Relaxed crystal structures

CaVO2 (R-3m), relaxed in r2SCANh:
{"group": "R-3m", "cell": {"a": 3.218, "c": 15.376}, "sites": [["Ca", "3a", 0, 0, 0], ["V", "3b", 0, 0, 0.5], ["O", "6c", 0, 0, 0.242]]}

HfV3O9 (C2), relaxed in r2SCAN+U:
{"group": "C2", "cell": {"a": 8.505, "b": 5.809, "c": 7.19, "beta": 98.45}, "sites": [["Hf", "2a", 0, 0, 0], ["V", "2b", 0, 0.2073, 0.5], ["V", "4c", 0.6662, 0.0024, 0.2342], ["O", "2b", 0, 0.4842, 0.5], ["O", "4c", 0.7657, -0.013, 0.0484], ["O", "4c", 0.8126, 0.0435, 0.4196], ["O", "4c", 0.5521, 0.2399, 0.1927], ["O", "4c", 0.5581, 0.7313, 0.2256]]}

Y3VO6 (Ia-3), relaxed in r2SCAN+U:
{"group": "Ia-3", "cell": {"a": 10.321}, "sites": [["Y", "24d", 0.9629, 0, 0.25], ["V", "8b", 0.25, 0.25, 0.25], ["O", "48e", 0.3833, 0.1612, 0.3765]]}
